Relaxed structures from a DFT study of the ligand transfer O* + NbF5 → O-NbF4* + F*, which hands F to a top Zn atom (originally bonded to 3 O) on bare wurtzite ZnO(10-10)

They can include metastable forms and reference structures, such as a clean host or a free molecule. Learned potentials proposed many of the starting structures, and made any amorphous part.

A slab (F5NbO64Zn64), relaxed in r2SCAN+rVV10 with the first 64 atoms held:
134
Lattice="12.232 0 0 -5.4269 10.9622 0 0 0 25" pbc="T T F"
O 2.527 0.332 6
O 8.643 0.332 6
O 4.228 3.072 6
O 10.344 3.072 6
O -0.187 5.813 6
O 5.929 5.813 6
O 1.514 8.554 6
O 7.63 8.554 6
Zn 0.992 1.289 6.344
Zn 7.108 1.289 6.344
Zn 2.693 4.03 6.344
Zn 8.809 4.03 6.344
Zn -1.722 6.77 6.344
Zn 4.394 6.77 6.344
Zn -0.02 9.511 6.344
Zn 6.096 9.511 6.344
Zn 3.892 1.382 6.815
Zn 10.008 1.382 6.815
Zn -0.522 4.123 6.815
Zn 5.593 4.123 6.815
Zn 1.179 6.863 6.815
Zn 7.295 6.863 6.815
Zn -3.236 9.604 6.815
Zn 2.88 9.604 6.815
O 5.562 0.35 6.964
O 11.678 0.35 6.964
O 1.147 3.091 6.964
O 7.263 3.091 6.964
O 2.848 5.832 6.964
O 8.964 5.832 6.964
O -1.566 8.572 6.964
O 4.55 8.572 6.964
O 3.349 1.715 8.765
O 9.465 1.715 8.765
O -1.066 4.455 8.765
O 5.05 4.455 8.765
O 0.635 7.196 8.765
O 6.751 7.196 8.765
O -3.779 9.936 8.765
O 2.336 9.936 8.765
Zn 6.102 0.01 8.878
Zn 12.218 0.01 8.878
Zn 1.687 2.75 8.878
Zn 7.803 2.75 8.878
Zn 3.389 5.491 8.878
Zn 9.505 5.491 8.878
Zn -1.026 8.231 8.878
Zn 5.09 8.231 8.878
Zn 3.021 0.02 9.675
Zn 9.136 0.02 9.675
Zn 4.722 2.76 9.675
Zn 10.838 2.76 9.675
Zn 0.307 5.501 9.675
Zn 6.423 5.501 9.675
Zn 2.008 8.242 9.675
Zn 8.124 8.242 9.675
O 0.285 1.722 9.758
O 6.401 1.722 9.758
O 1.986 4.463 9.758
O 8.102 4.463 9.758
O -2.428 7.203 9.758
O 3.688 7.203 9.758
O -0.727 9.944 9.758
O 5.389 9.944 9.758
O 8.607 0.397 11.534
O 1.437 8.554 11.534
O 2.461 0.328 11.574
Zn 6.91 1.411 11.644
O 10.336 3.044 11.589
O 4.199 3.125 11.573
Zn 8.653 4.09 11.63
O -0.169 5.831 11.587
O 5.917 5.821 11.56
Zn 4.223 6.799 11.585
Zn -1.853 6.876 11.631
O 7.614 8.556 11.56
Zn -0.225 9.623 11.644
Zn 5.988 9.644 11.585
Zn 0.788 1.385 11.67
Zn 2.512 4.156 11.667
O 4.497 8.599 12.333
Zn 2.824 9.637 12.347
Zn 3.844 1.407 12.441
Zn 7.392 6.8 12.418
O 5.512 0.374 12.513
Zn 9.987 1.35 12.517
Zn -0.521 4.123 12.462
Zn 5.615 4.135 12.505
O 9.038 5.779 12.514
Zn 1.194 6.892 12.514
Zn -3.245 9.577 12.511
O 11.658 0.306 12.632
O 1.148 3.084 12.574
O 7.273 3.085 12.567
O 2.871 5.857 12.625
O -1.566 8.559 12.567
Zn 5.199 8.165 14.009
O 2.303 9.963 14.189
O 6.802 7.164 14.258
Zn 6.065 0.03 14.443
O 3.329 1.729 14.372
O -1.053 4.458 14.382
O 5.068 4.5 14.402
O -3.817 9.902 14.411
O 9.466 1.623 14.458
Zn 1.659 2.766 14.543
Zn 7.802 2.756 14.52
Zn 9.48 5.506 14.485
O 0.713 7.24 14.452
Zn -1.039 8.23 14.52
Zn 3.421 5.533 14.561
Zn 6.757 10.919 14.573
Zn -1.256 2.668 15.01
Zn 4.882 2.682 14.982
Zn 0.464 5.427 15.023
Zn -2.269 10.877 14.984
Zn 6.578 5.451 15.234
Zn -4 8.126 15.243
Zn 2.139 8.307 15.15
Zn 3.713 10.835 15.162
O 0.276 1.673 15.322
O 6.416 1.701 15.287
O 8.142 4.441 15.302
O 2.031 4.488 15.325
O -2.397 7.178 15.305
O 3.873 7.38 15.302
O 5.308 9.686 15.33
O -0.707 9.941 15.285
F 3.138 9.433 16.663
F 5.71 6.405 16.807
Nb 4.969 8.274 16.84
F 6.975 8.436 16.816
F 3.834 7.446 18.062
F 5.198 9.587 18.136

A slab (F5NbO64Zn64), relaxed in r2SCAN+rVV10 with the first 64 atoms held:
134
Lattice="12.232 0 0 -5.4269 10.9622 0 0 0 25" pbc="T T F"
O 2.527 0.332 6
O 8.643 0.332 6
O 4.228 3.072 6
O 10.344 3.072 6
O -0.187 5.813 6
O 5.929 5.813 6
O 1.514 8.554 6
O 7.63 8.554 6
Zn 0.992 1.289 6.344
Zn 7.108 1.289 6.344
Zn 2.693 4.03 6.344
Zn 8.809 4.03 6.344
Zn -1.722 6.77 6.344
Zn 4.394 6.77 6.344
Zn -0.02 9.511 6.344
Zn 6.096 9.511 6.344
Zn 3.892 1.382 6.815
Zn 10.008 1.382 6.815
Zn -0.522 4.123 6.815
Zn 5.593 4.123 6.815
Zn 1.179 6.863 6.815
Zn 7.295 6.863 6.815
Zn -3.236 9.604 6.815
Zn 2.88 9.604 6.815
O 5.562 0.35 6.964
O 11.678 0.35 6.964
O 1.147 3.091 6.964
O 7.263 3.091 6.964
O 2.848 5.832 6.964
O 8.964 5.832 6.964
O -1.566 8.572 6.964
O 4.55 8.572 6.964
O 3.349 1.715 8.765
O 9.465 1.715 8.765
O -1.066 4.455 8.765
O 5.05 4.455 8.765
O 0.635 7.196 8.765
O 6.751 7.196 8.765
O -3.779 9.936 8.765
O 2.336 9.936 8.765
Zn 6.102 0.01 8.878
Zn 12.218 0.01 8.878
Zn 1.687 2.75 8.878
Zn 7.803 2.75 8.878
Zn 3.389 5.491 8.878
Zn 9.505 5.491 8.878
Zn -1.026 8.231 8.878
Zn 5.09 8.231 8.878
Zn 3.021 0.02 9.675
Zn 9.136 0.02 9.675
Zn 4.722 2.76 9.675
Zn 10.838 2.76 9.675
Zn 0.307 5.501 9.675
Zn 6.423 5.501 9.675
Zn 2.008 8.242 9.675
Zn 8.124 8.242 9.675
O 0.285 1.722 9.758
O 6.401 1.722 9.758
O 1.986 4.463 9.758
O 8.102 4.463 9.758
O -2.428 7.203 9.758
O 3.688 7.203 9.758
O -0.727 9.944 9.758
O 5.389 9.944 9.758
O 2.519 0.305 11.579
O 8.619 0.373 11.578
Zn 0.837 1.345 11.629
O 4.246 3.086 11.579
O 10.337 3.084 11.565
Zn 8.631 4.05 11.573
Zn 2.568 4.133 11.629
O -0.203 5.809 11.565
O 5.875 5.832 11.557
Zn -1.825 6.911 11.573
Zn 4.199 6.879 11.646
O 1.464 8.551 11.578
O 7.586 8.588 11.557
Zn 5.905 9.627 11.646
Zn 6.925 1.398 11.661
Zn -0.205 9.616 11.661
O 8.896 5.867 12.271
Zn -0.394 4.04 12.413
Zn 2.858 9.614 12.45
Zn 3.88 1.386 12.466
Zn 10.03 1.397 12.511
O 1.244 3.023 12.52
Zn 5.61 4.151 12.495
Zn 1.172 6.832 12.511
Zn 7.233 6.898 12.466
O 4.528 8.579 12.542
Zn -3.257 9.572 12.495
O 5.555 0.347 12.582
O 11.686 0.345 12.563
O 7.279 3.103 12.6
O 2.85 5.816 12.563
O -1.576 8.543 12.6
Zn -2.527 5.364 13.868
O -0.959 4.39 14.263
O 3.329 1.729 14.382
O 9.478 1.753 14.408
O 5.088 4.469 14.418
O 0.609 7.17 14.408
O 6.764 7.189 14.367
O -3.773 9.899 14.417
O 2.328 9.943 14.377
Zn 6.086 0.017 14.542
Zn -0.021 0.052 14.519
Zn 1.626 2.785 14.515
Zn 7.826 2.78 14.52
Zn 3.346 5.475 14.52
Zn -1.044 8.195 14.521
Zn 5.078 8.236 14.482
Zn 4.865 2.661 15.01
Zn 2.165 8.127 14.986
Zn -2.252 10.901 15.01
Zn 3.883 10.896 14.986
O 8.336 4.655 15.13
O -2.498 6.906 15.131
Zn 6.472 5.487 15.226
Zn 8.16 8.206 15.224
O 0.281 1.728 15.333
O 6.445 1.748 15.317
Zn -1.292 2.736 15.305
O 1.978 4.46 15.333
Zn 0.376 5.423 15.305
O 3.719 7.179 15.29
O -0.733 9.891 15.318
O 5.422 9.924 15.289
Nb 9.23 5.658 16.643
F 9.947 3.756 16.776
F -0.978 5.856 16.776
F 7.215 5.465 17.08
F -3.729 7.547 17.078
F 9.34 5.591 18.487

A slab (F5NbO64Zn64), relaxed in r2SCAN+rVV10 with the first 64 atoms held:
134
Lattice="12.232 0 0 -5.4269 10.9622 0 0 0 25" pbc="T T F"
O 2.527 0.332 6
O 8.643 0.332 6
O 4.228 3.072 6
O 10.344 3.072 6
O -0.187 5.813 6
O 5.929 5.813 6
O 1.514 8.554 6
O 7.63 8.554 6
Zn 0.992 1.289 6.344
Zn 7.108 1.289 6.344
Zn 2.693 4.03 6.344
Zn 8.809 4.03 6.344
Zn -1.722 6.77 6.344
Zn 4.394 6.77 6.344
Zn -0.02 9.511 6.344
Zn 6.096 9.511 6.344
Zn 3.892 1.382 6.815
Zn 10.008 1.382 6.815
Zn -0.522 4.123 6.815
Zn 5.593 4.123 6.815
Zn 1.179 6.863 6.815
Zn 7.295 6.863 6.815
Zn -3.236 9.604 6.815
Zn 2.88 9.604 6.815
O 5.562 0.35 6.964
O 11.678 0.35 6.964
O 1.147 3.091 6.964
O 7.263 3.091 6.964
O 2.848 5.832 6.964
O 8.964 5.832 6.964
O -1.566 8.572 6.964
O 4.55 8.572 6.964
O 3.349 1.715 8.765
O 9.465 1.715 8.765
O -1.066 4.455 8.765
O 5.05 4.455 8.765
O 0.635 7.196 8.765
O 6.751 7.196 8.765
O -3.779 9.936 8.765
O 2.336 9.936 8.765
Zn 6.102 0.01 8.878
Zn 12.218 0.01 8.878
Zn 1.687 2.75 8.878
Zn 7.803 2.75 8.878
Zn 3.389 5.491 8.878
Zn 9.505 5.491 8.878
Zn -1.026 8.231 8.878
Zn 5.09 8.231 8.878
Zn 3.021 0.02 9.675
Zn 9.136 0.02 9.675
Zn 4.722 2.76 9.675
Zn 10.838 2.76 9.675
Zn 0.307 5.501 9.675
Zn 6.423 5.501 9.675
Zn 2.008 8.242 9.675
Zn 8.124 8.242 9.675
O 0.285 1.722 9.758
O 6.401 1.722 9.758
O 1.986 4.463 9.758
O 8.102 4.463 9.758
O -2.428 7.203 9.758
O 3.688 7.203 9.758
O -0.727 9.944 9.758
O 5.389 9.944 9.758
O 8.594 0.325 11.571
O 2.485 0.36 11.55
Zn 0.813 1.391 11.627
Zn 6.928 1.389 11.639
O 4.219 3.087 11.566
O 10.292 3.093 11.556
Zn 2.553 4.141 11.62
Zn 8.602 4.13 11.649
O -0.205 5.845 11.573
O 5.94 5.833 11.59
Zn -1.91 6.843 11.62
Zn 4.252 6.868 11.644
O 1.5 8.559 11.557
O 7.612 8.57 11.569
Zn -0.158 9.602 11.6
Zn 5.921 9.584 11.624
Zn 9.969 1.388 12.442
Zn -0.55 4.136 12.436
O 5.537 0.329 12.532
O 11.643 0.353 12.5
Zn 3.874 1.37 12.464
O 1.128 3.113 12.488
Zn 5.598 4.125 12.487
Zn 1.236 6.852 12.467
Zn 7.32 6.889 12.524
O -1.579 8.585 12.458
Zn -3.239 9.632 12.478
Zn 2.892 9.562 12.489
O 7.26 3.061 12.588
O 2.885 5.812 12.557
O 8.972 5.809 12.57
O 4.572 8.555 12.578
O 3.371 1.786 14.324
O 0.657 7.224 14.339
Zn -1.057 8.131 14.264
O -3.784 9.93 14.349
O 2.274 9.936 14.349
Zn 6.064 0.037 14.408
O 9.551 1.713 14.399
Zn 1.747 2.919 14.358
O -1.022 4.343 14.392
O 5.051 4.483 14.401
Zn 6.69 10.837 14.366
Zn 7.832 2.718 14.542
Zn 9.52 5.401 14.513
Zn 3.379 5.557 14.537
O 6.813 7.256 14.451
Zn 5.072 8.216 14.553
Zn -1.028 2.51 14.972
Zn 4.907 2.67 15.032
Zn 6.608 5.434 15.001
Zn 0.422 5.459 15.007
Zn 3.793 10.87 14.995
O 0.58 1.546 15.207
O -2.312 7.114 15.237
Zn -3.845 8.182 15.176
Zn 2.403 0.436 15.346
O 6.431 1.657 15.323
O 8.115 4.421 15.33
O 1.981 4.51 15.33
O 3.655 7.244 15.346
Zn 2.064 8.22 15.312
O -0.783 9.858 15.269
O 5.355 9.945 15.34
F 0.958 8.976 16.843
F 3.548 0.513 16.948
F -2.9 9.281 16.948
Nb -0.96 9.628 17.111
F -1.064 7.963 17.934
F -0.182 10.587 18.491

A slab (F5NbO64Zn64), relaxed in r2SCAN+rVV10 with the first 64 atoms held:
134
Lattice="12.232 0 0 -5.4269 10.9622 0 0 0 25" pbc="T T F"
O 2.527 0.332 6
O 8.643 0.332 6
O 4.228 3.072 6
O 10.344 3.072 6
O -0.187 5.813 6
O 5.929 5.813 6
O 1.514 8.554 6
O 7.63 8.554 6
Zn 0.992 1.289 6.344
Zn 7.108 1.289 6.344
Zn 2.693 4.03 6.344
Zn 8.809 4.03 6.344
Zn -1.722 6.77 6.344
Zn 4.394 6.77 6.344
Zn -0.02 9.511 6.344
Zn 6.096 9.511 6.344
Zn 3.892 1.382 6.815
Zn 10.008 1.382 6.815
Zn -0.522 4.123 6.815
Zn 5.593 4.123 6.815
Zn 1.179 6.863 6.815
Zn 7.295 6.863 6.815
Zn -3.236 9.604 6.815
Zn 2.88 9.604 6.815
O 5.562 0.35 6.964
O 11.678 0.35 6.964
O 1.147 3.091 6.964
O 7.263 3.091 6.964
O 2.848 5.832 6.964
O 8.964 5.832 6.964
O -1.566 8.572 6.964
O 4.55 8.572 6.964
O 3.349 1.715 8.765
O 9.465 1.715 8.765
O -1.066 4.455 8.765
O 5.05 4.455 8.765
O 0.635 7.196 8.765
O 6.751 7.196 8.765
O -3.779 9.936 8.765
O 2.336 9.936 8.765
Zn 6.102 0.01 8.878
Zn 12.218 0.01 8.878
Zn 1.687 2.75 8.878
Zn 7.803 2.75 8.878
Zn 3.389 5.491 8.878
Zn 9.505 5.491 8.878
Zn -1.026 8.231 8.878
Zn 5.09 8.231 8.878
Zn 3.021 0.02 9.675
Zn 9.136 0.02 9.675
Zn 4.722 2.76 9.675
Zn 10.838 2.76 9.675
Zn 0.307 5.501 9.675
Zn 6.423 5.501 9.675
Zn 2.008 8.242 9.675
Zn 8.124 8.242 9.675
O 0.285 1.722 9.758
O 6.401 1.722 9.758
O 1.986 4.463 9.758
O 8.102 4.463 9.758
O -2.428 7.203 9.758
O 3.688 7.203 9.758
O -0.727 9.944 9.758
O 5.389 9.944 9.758
O 5.879 5.862 11.518
O 7.635 8.564 11.547
O 2.54 0.309 11.617
O 8.625 0.371 11.567
Zn 6.919 1.331 11.579
Zn 0.864 1.365 11.632
O 10.331 3.049 11.573
O 4.185 3.089 11.577
Zn 2.501 4.137 11.641
Zn 8.712 4.145 11.564
O -0.229 5.801 11.579
Zn 4.21 6.904 11.643
O 1.469 8.597 11.567
Zn 5.947 9.573 11.632
Zn -1.897 6.872 11.661
Zn -0.225 9.624 11.661
O 7.177 3.148 12.318
Zn 7.318 6.838 12.419
Zn 10.114 1.301 12.454
Zn 3.894 1.4 12.509
Zn -0.516 4.08 12.498
Zn 5.517 4.217 12.459
O 2.833 5.839 12.534
Zn 1.157 6.878 12.451
O 4.522 8.602 12.524
Zn 2.872 9.631 12.48
O 11.755 0.29 12.551
O 5.579 0.371 12.607
O 1.162 3.059 12.558
O 8.976 5.764 12.591
O -1.569 8.56 12.582
Zn -3.269 9.562 12.57
Zn 7.92 2.696 13.934
O 6.73 7.196 14.198
O 9.49 1.707 14.314
O -1.1 4.408 14.4
O 5.138 4.529 14.38
O 0.618 7.213 14.372
O 2.338 9.971 14.391
O 3.453 1.73 14.473
Zn 1.694 2.731 14.506
Zn 3.388 5.508 14.469
Zn 9.505 5.487 14.507
Zn 5.112 8.267 14.457
O -3.791 9.816 14.501
Zn 6.796 10.931 14.531
Zn 0.669 10.953 14.51
Zn -1.085 8.244 14.556
Zn 0.453 5.396 14.965
Zn 2.187 8.144 14.972
Zn -2.307 10.866 15.043
Zn -1.244 2.64 15.239
Zn 4.861 2.811 15.162
Zn 3.829 10.917 15.228
O 0.342 1.675 15.302
O 6.625 1.836 15.281
O 2.018 4.45 15.261
O -2.427 7.143 15.319
O 3.739 7.196 15.269
Zn 8.114 8 15.343
O 5.39 9.936 15.318
O -0.704 9.97 15.341
O 8.001 4.194 15.386
Zn 6.385 5.651 15.355
Nb 7.73 2.788 16.656
F 7.16 6.761 16.702
F 9.711 3.006 16.816
F 8.351 0.921 16.856
F 5.874 3.554 16.908
F 7.685 3.027 18.488

A slab (F5NbO64Zn64), relaxed in r2SCAN+rVV10 with the first 64 atoms held:
134
Lattice="12.232 0 0 -5.4269 10.9622 0 0 0 25" pbc="T T F"
O 2.527 0.332 6
O 8.643 0.332 6
O 4.228 3.072 6
O 10.344 3.072 6
O -0.187 5.813 6
O 5.929 5.813 6
O 1.514 8.554 6
O 7.63 8.554 6
Zn 0.992 1.289 6.344
Zn 7.108 1.289 6.344
Zn 2.693 4.03 6.344
Zn 8.809 4.03 6.344
Zn -1.722 6.77 6.344
Zn 4.394 6.77 6.344
Zn -0.02 9.511 6.344
Zn 6.096 9.511 6.344
Zn 3.892 1.382 6.815
Zn 10.008 1.382 6.815
Zn -0.522 4.123 6.815
Zn 5.593 4.123 6.815
Zn 1.179 6.863 6.815
Zn 7.295 6.863 6.815
Zn -3.236 9.604 6.815
Zn 2.88 9.604 6.815
O 5.562 0.35 6.964
O 11.678 0.35 6.964
O 1.147 3.091 6.964
O 7.263 3.091 6.964
O 2.848 5.832 6.964
O 8.964 5.832 6.964
O -1.566 8.572 6.964
O 4.55 8.572 6.964
O 3.349 1.715 8.765
O 9.465 1.715 8.765
O -1.066 4.455 8.765
O 5.05 4.455 8.765
O 0.635 7.196 8.765
O 6.751 7.196 8.765
O -3.779 9.936 8.765
O 2.336 9.936 8.765
Zn 6.102 0.01 8.878
Zn 12.218 0.01 8.878
Zn 1.687 2.75 8.878
Zn 7.803 2.75 8.878
Zn 3.389 5.491 8.878
Zn 9.505 5.491 8.878
Zn -1.026 8.231 8.878
Zn 5.09 8.231 8.878
Zn 3.021 0.02 9.675
Zn 9.136 0.02 9.675
Zn 4.722 2.76 9.675
Zn 10.838 2.76 9.675
Zn 0.307 5.501 9.675
Zn 6.423 5.501 9.675
Zn 2.008 8.242 9.675
Zn 8.124 8.242 9.675
O 0.285 1.722 9.758
O 6.401 1.722 9.758
O 1.986 4.463 9.758
O 8.102 4.463 9.758
O -2.428 7.203 9.758
O 3.688 7.203 9.758
O -0.727 9.944 9.758
O 5.389 9.944 9.758
O 2.532 0.342 11.547
O 7.58 8.603 11.518
O 8.597 0.375 11.568
Zn 0.844 1.351 11.632
O 4.241 3.049 11.617
O 10.326 3.112 11.567
Zn 2.565 4.105 11.632
Zn 8.62 4.071 11.579
O -0.2 5.789 11.573
O 5.886 5.829 11.577
Zn -1.819 6.885 11.564
Zn 4.202 6.878 11.64
O 1.472 8.541 11.579
Zn 5.911 9.645 11.643
Zn 6.903 1.402 11.661
Zn -0.196 9.613 11.66
O 8.878 5.888 12.319
Zn -3.212 9.578 12.419
O 11.65 0.38 12.525
Zn 10 1.409 12.48
Zn -0.417 4.041 12.454
Zn 5.595 4.141 12.509
Zn 1.185 6.821 12.498
Zn 7.218 6.958 12.459
O 4.535 8.579 12.534
Zn 2.859 9.618 12.451
O 5.56 0.338 12.582
Zn 3.859 1.341 12.57
O 1.225 3.03 12.551
O 7.28 3.112 12.607
O 2.863 5.8 12.558
O -1.555 8.504 12.591
Zn -2.61 5.435 13.934
O -3.801 9.937 14.198
O -1.04 4.447 14.313
O 9.467 1.749 14.391
O 0.601 7.148 14.399
O 6.839 7.269 14.38
O 2.319 9.954 14.372
Zn 0.008 0.045 14.457
O 3.337 1.595 14.501
Zn 1.692 2.709 14.532
Zn 7.797 2.732 14.51
O 5.154 4.471 14.473
Zn 3.396 5.471 14.506
Zn -1.025 8.228 14.507
Zn 5.089 8.249 14.469
Zn 6.043 0.022 14.556
Zn 4.822 2.645 15.044
Zn 2.154 8.136 14.965
Zn 3.888 10.884 14.972
Zn -1.275 2.696 15.229
Zn 0.457 5.381 15.24
Zn 6.562 5.552 15.163
O 0.286 1.714 15.318
O 6.424 1.748 15.341
O 2.043 4.416 15.302
O 8.326 4.576 15.281
O 3.72 7.19 15.26
O -0.726 9.884 15.319
O 5.44 9.936 15.269
Zn -2.417 10.74 15.342
O -2.531 6.934 15.386
Zn -4.146 8.391 15.355
Nb 9.43 5.529 16.656
F -3.371 9.501 16.701
F -0.82 5.75 16.815
F 10.051 3.663 16.856
F 7.573 6.294 16.907
F -2.85 5.771 18.487

A slab (F5NbO64Zn64), relaxed in r2SCAN+rVV10 with the first 64 atoms held:
134
Lattice="12.232 0 0 -5.4269 10.9622 0 0 0 25" pbc="T T F"
O 2.527 0.332 6
O 8.643 0.332 6
O 4.228 3.072 6
O 10.344 3.072 6
O -0.187 5.813 6
O 5.929 5.813 6
O 1.514 8.554 6
O 7.63 8.554 6
Zn 0.992 1.289 6.344
Zn 7.108 1.289 6.344
Zn 2.693 4.03 6.344
Zn 8.809 4.03 6.344
Zn -1.722 6.77 6.344
Zn 4.394 6.77 6.344
Zn -0.02 9.511 6.344
Zn 6.096 9.511 6.344
Zn 3.892 1.382 6.815
Zn 10.008 1.382 6.815
Zn -0.522 4.123 6.815
Zn 5.593 4.123 6.815
Zn 1.179 6.863 6.815
Zn 7.295 6.863 6.815
Zn -3.236 9.604 6.815
Zn 2.88 9.604 6.815
O 5.562 0.35 6.964
O 11.678 0.35 6.964
O 1.147 3.091 6.964
O 7.263 3.091 6.964
O 2.848 5.832 6.964
O 8.964 5.832 6.964
O -1.566 8.572 6.964
O 4.55 8.572 6.964
O 3.349 1.715 8.765
O 9.465 1.715 8.765
O -1.066 4.455 8.765
O 5.05 4.455 8.765
O 0.635 7.196 8.765
O 6.751 7.196 8.765
O -3.779 9.936 8.765
O 2.336 9.936 8.765
Zn 6.102 0.01 8.878
Zn 12.218 0.01 8.878
Zn 1.687 2.75 8.878
Zn 7.803 2.75 8.878
Zn 3.389 5.491 8.878
Zn 9.505 5.491 8.878
Zn -1.026 8.231 8.878
Zn 5.09 8.231 8.878
Zn 3.021 0.02 9.675
Zn 9.136 0.02 9.675
Zn 4.722 2.76 9.675
Zn 10.838 2.76 9.675
Zn 0.307 5.501 9.675
Zn 6.423 5.501 9.675
Zn 2.008 8.242 9.675
Zn 8.124 8.242 9.675
O 0.285 1.722 9.758
O 6.401 1.722 9.758
O 1.986 4.463 9.758
O 8.102 4.463 9.758
O -2.428 7.203 9.758
O 3.688 7.203 9.758
O -0.727 9.944 9.758
O 5.389 9.944 9.758
O 2.457 0.35 11.518
O 7.62 8.54 11.547
O 8.596 0.325 11.567
Zn 0.784 1.385 11.643
Zn 6.98 1.429 11.579
O 4.191 3.098 11.577
O 10.282 3.089 11.568
Zn 2.505 4.143 11.641
O 5.952 5.807 11.616
O -0.198 5.851 11.579
Zn 4.263 6.841 11.632
O 1.526 8.57 11.573
Zn -0.173 9.537 11.564
Zn 5.967 9.606 11.632
Zn 8.61 4.153 11.661
Zn -1.898 6.872 11.661
O 5.466 0.393 12.319
Zn -3.206 9.589 12.419
O 11.632 0.352 12.525
Zn 3.771 1.404 12.459
Zn 9.977 1.372 12.48
O 1.127 3.091 12.534
Zn -0.549 4.13 12.451
Zn 5.575 4.109 12.508
Zn 1.217 6.872 12.498
Zn 2.996 9.54 12.454
O 7.246 3.056 12.607
O 2.877 5.822 12.558
O 8.968 5.829 12.582
Zn 7.314 6.907 12.57
O 4.632 8.519 12.551
O -1.507 8.582 12.591
Zn 0.773 10.889 13.935
O -3.788 9.957 14.198
O 2.356 9.92 14.313
O 3.324 1.606 14.38
O 9.436 1.7 14.391
O -1.088 4.465 14.372
O 0.664 7.25 14.399
Zn 1.669 2.741 14.47
Zn 7.816 2.761 14.51
O 5.083 4.358 14.472
Zn 3.407 5.491 14.506
O 6.855 7.262 14.501
Zn -1.025 8.229 14.506
Zn 5.126 8.243 14.531
Zn 6.767 10.933 14.457
Zn 9.465 5.534 14.556
Zn -1.226 2.646 14.972
Zn 0.467 5.42 14.966
Zn 6.572 5.466 15.043
Zn 4.741 2.616 15.16
Zn 2.183 8.164 15.24
Zn 3.822 10.906 15.229
O 6.396 1.469 15.283
O 0.313 1.677 15.269
O 2.01 4.438 15.261
O 8.088 4.428 15.341
O -2.376 7.226 15.319
O 3.752 7.171 15.302
Zn -3.894 8.361 15.342
O 5.395 9.944 15.318
O -0.533 10.151 15.386
Zn -2.556 10.953 15.355
Nb 6.032 0.056 16.658
F -3.207 9.766 16.702
F 1.287 9.144 16.815
F 7.98 0.327 16.856
F 4.523 1.376 16.91
F 0.371 10.95 18.489
